Relaxed crystal structures

Sr2AlSiC6 (P-6m2), relaxed in PBEsol:
{"group": "P-6m2", "cell": {"a": 4.306, "c": 9.387}, "sites": [["Sr", "2g", 0, 0, 0.263], ["Al", "1d", "1/3", "2/3", 0.5], ["Si", "1f", "2/3", "1/3", 0.5], ["C", "6l", 0.3331, 0.0001, 0]]}

Ti2Al6SiC (R-3m), relaxed in r2SCAN:
{"group": "R-3m", "cell": {"a": 2.962, "c": 60.138}, "sites": [["C", "3a", 0, 0, 0], ["Si", "3b", 0, 0, 0.5], ["Ti", "6c", 0, 0, 0.3137], ["Al", "6c", 0, 0, 0.3909], ["Al", "6c", 0, 0, 0.0951], ["Al", "6c", 0, 0, 0.2018]]}

Ti2Ga6SiC (R-3m), relaxed in PBEsol:
{"group": "R-3m", "cell": {"a": 3.057, "c": 57.847}, "sites": [["C", "3a", 0, 0, 0], ["Si", "3b", 0, 0, 0.5], ["Ti", "6c", 0, 0, 0.3138], ["Ga", "6c", 0, 0, 0.39], ["Ga", "6c", 0, 0, 0.0936], ["Ga", "6c", 0, 0, 0.202]]}

Mg6Ti2SiC (P3m1), relaxed in r2SCAN:
{"group": "P3m1", "cell": {"a": 3.116, "c": 21.951}, "sites": [["C", "1a", 0, 0, 0], ["Ti", "1b", "1/3", "2/3", 0.0533], ["Si", "1c", "2/3", "1/3", 0.1454], ["Mg", "1a", 0, 0, 0.2448], ["Mg", "1b", "1/3", "2/3", 0.3625], ["Mg", "1a", 0, 0, 0.4805], ["Mg", "1b", "1/3", "2/3", 0.5979], ["Mg", "1a", 0, 0, 0.7159], ["Mg", "1b", "1/3", "2/3", 0.8351], ["Ti", "1c", "2/3", "1/3", 0.9496]]}

Mg6Ta2SiC (P3m1), relaxed in r2SCAN:
{"group": "P3m1", "cell": {"a": 3.134, "c": 22.105}, "sites": [["C", "1a", 0, 0, 0], ["Ta", "1b", "1/3", "2/3", 0.0561], ["Si", "1c", "2/3", "1/3", 0.1477], ["Mg", "1a", 0, 0, 0.248], ["Mg", "1b", "1/3", "2/3", 0.3633], ["Mg", "1a", 0, 0, 0.4801], ["Mg", "1b", "1/3", "2/3", 0.5972], ["Mg", "1a", 0, 0, 0.7143], ["Mg", "1b", "1/3", "2/3", 0.8346], ["Ta", "1c", "2/3", "1/3", 0.9458]]}

MgTa2C (P63/mmc), relaxed in r2SCAN:
{"group": "P6_3/mmc", "cell": {"a": 3.112, "c": 14.914}, "sites": [["C", "2a", 0, 0, 0], ["Ta", "4f", "1/3", "2/3", 0.0817], ["Mg", "2d", "1/3", "2/3", 0.75]]}

Ti4AlSiC2 (P-6m2), relaxed in r2SCAN:
{"group": "P-6m2", "cell": {"a": 3.052, "c": 13.241}, "sites": [["Al", "1e", "2/3", "1/3", 0], ["Ti", "2h", "1/3", "2/3", 0.1716], ["C", "2g", 0, 0, 0.2578], ["Ti", "2i", "2/3", "1/3", 0.3468], ["Si", "1d", "1/3", "2/3", 0.5]]}

Ti4AlSiC2 (P-6m2), relaxed in PBEsol:
{"group": "P-6m2", "cell": {"a": 3.029, "c": 13.182}, "sites": [["Al", "1e", "2/3", "1/3", 0], ["Ti", "2h", "1/3", "2/3", 0.1718], ["C", "2g", 0, 0, 0.2578], ["Ti", "2i", "2/3", "1/3", 0.3466], ["Si", "1d", "1/3", "2/3", 0.5]]}
